Relaxed crystal structures

LaMnRhSi2 (I-4m2), relaxed in r2SCAN:
{"group": "I-4m2", "cell": {"a": 4.113, "c": 10.518}, "sites": [["La", "2a", 0, 0, 0], ["Mn", "2c", 0, 0.5, 0.25], ["Rh", "2d", 0, 0.5, 0.75], ["Si", "4e", 0, 0, 0.3786]]}

LaMnZnGe2 (I-4m2), relaxed in r2SCAN:
{"group": "I-4m2", "cell": {"a": 4.232, "c": 10.976}, "sites": [["La", "2a", 0, 0, 0], ["Mn", "2c", 0, 0.5, 0.25], ["Zn", "2d", 0, 0.5, 0.75], ["Ge", "4e", 0, 0, 0.3797]]}

LaMnPdSi2 (I-4m2), relaxed in r2SCAN:
{"group": "I-4m2", "cell": {"a": 4.223, "c": 10.335}, "sites": [["La", "2a", 0, 0, 0], ["Mn", "2c", 0, 0.5, 0.25], ["Pd", "2d", 0, 0.5, 0.75], ["Si", "4e", 0, 0, 0.3823]]}

LaMnCoGe2 (I-4m2), relaxed in r2SCAN:
{"group": "I-4m2", "cell": {"a": 4.168, "c": 10.61}, "sites": [["La", "2a", 0, 0, 0], ["Mn", "2c", 0, 0.5, 0.25], ["Co", "2d", 0, 0.5, 0.75], ["Ge", "4e", 0, 0, 0.3745]]}

LaMnGa3 (I-4m2), relaxed in r2SCAN:
{"group": "I-4m2", "cell": {"a": 4.264, "c": 11.008}, "sites": [["La", "2a", 0, 0, 0], ["Mn", "2c", 0, 0.5, 0.25], ["Ga", "2d", 0, 0.5, 0.75], ["Ga", "4e", 0, 0, 0.3849]]}

LaMnGa2Al (I-4m2), relaxed in r2SCAN:
{"group": "I-4m2", "cell": {"a": 4.259, "c": 11.11}, "sites": [["La", "2a", 0, 0, 0], ["Mn", "2c", 0, 0.5, 0.25], ["Al", "2d", 0, 0.5, 0.75], ["Ga", "4e", 0, 0, 0.3853]]}

LaMnAl3 (I-4m2), relaxed in r2SCAN:
{"group": "I-4m2", "cell": {"a": 4.316, "c": 11.308}, "sites": [["La", "2a", 0, 0, 0], ["Mn", "2c", 0, 0.5, 0.25], ["Al", "2d", 0, 0.5, 0.75], ["Al", "4e", 0, 0, 0.385]]}

LaMnGa3 (P4/nmm), relaxed in r2SCAN:
{"group": "P4/nmm", "origin": 2, "cell": {"a": 4.349, "c": 10.699}, "sites": [["La", "2c", 0.25, 0.25, 0.747], ["Mn", "2a", 0.75, 0.25, 0], ["Ga", "2b", 0.75, 0.25, 0.5], ["Ga", "2c", 0.25, 0.25, 0.1334], ["Ga", "2c", 0.25, 0.25, 0.3668]]}

LaMnGa3 (I4mm), relaxed in r2SCAN:
{"group": "I4mm", "cell": {"a": 4.309, "c": 10.943}, "sites": [["La", "2a", 0, 0, 0], ["Mn", "2a", 0, 0, 0.6382], ["Ga", "2a", 0, 0, 0.4086], ["Ga", "4b", 0, 0.5, 0.2635]]}
